Relaxed surfaces of Ti8ON7 (Fm-3m)

Miller indices refer to the conventional cell with roughly a = 8.5 Å. A slab's termination, or an adsorbate's site, needn't be the most stable one. Unless it was free, the lattice is the bulk crystal's, which may come from another functional.

A (100) slab with CO added as an adsorbate (CN14O3Ti16), relaxed in RPBE with the first 16 atoms held:
34
Lattice="6.0602 0 0 0 6.0602 0 0 0 21.222" pbc="T T F"
N 0 0 5.953
N 3.03 0 6.04
N 0 3.03 6.04
O 3.03 3.03 6.106
Ti 1.441 1.441 6.228
Ti 4.619 1.441 6.228
Ti 1.441 4.619 6.228
Ti 4.619 4.619 6.228
Ti 0 0 8.148
Ti 3.03 0 8.243
N 1.515 1.515 8.243
N 4.545 1.515 8.243
Ti 0 3.03 8.243
N 1.515 4.545 8.243
N 4.545 4.545 8.243
Ti 3.03 3.03 8.337
O 0 0 10.385
N 3.03 0 10.403
Ti 1.568 1.568 10.376
Ti 4.492 1.569 10.376
N 0 3.03 10.403
N 3.03 3.03 10.391
Ti 1.569 4.492 10.376
Ti 4.492 4.492 10.376
Ti 3.03 0 12.405
Ti 0 3.03 12.405
Ti 3.03 3.03 12.409
Ti 0 0 12.646
N 1.519 1.519 12.558
N 4.542 1.518 12.558
N 1.519 4.542 12.558
N 4.542 4.542 12.558
C 0.004 6.058 14.776
O 0.007 6.056 15.936

A (100) slab with CO added as an adsorbate (CN14O3Ti16), relaxed in RPBE with the first 16 atoms held:
34
Lattice="6.0602 0 0 0 6.0602 0 0 0 21.222" pbc="T T F"
N 1.501 1.501 6.145
N 4.56 1.501 6.145
N 1.501 4.56 6.145
N 4.56 4.56 6.145
Ti 0 0 6.29
Ti 3.03 0 6.331
Ti 0 3.03 6.331
Ti 3.03 3.03 6.305
O 0 0 8.337
N 3.03 0 8.337
Ti 1.582 1.582 8.337
Ti 4.479 1.582 8.337
N 0 3.03 8.337
N 3.03 3.03 8.337
Ti 1.582 4.479 8.337
Ti 4.479 4.479 8.337
Ti 3.018 3.042 10.431
N 1.51 1.514 10.486
N 4.551 1.51 10.483
Ti 0.019 3.059 10.463
N 1.509 4.551 10.469
N 4.546 4.55 10.487
Ti 3.001 6.041 10.463
Ti 0.018 6.042 10.637
Ti 1.436 1.462 12.504
Ti 4.598 1.463 12.487
Ti 4.598 4.624 12.505
O 3.046 3.014 12.588
Ti 1.434 4.626 12.636
N 3.04 0.03 12.658
N 6.03 3.02 12.658
N 6.019 0.041 12.768
C 1.4 4.659 14.805
O 1.335 4.725 15.959
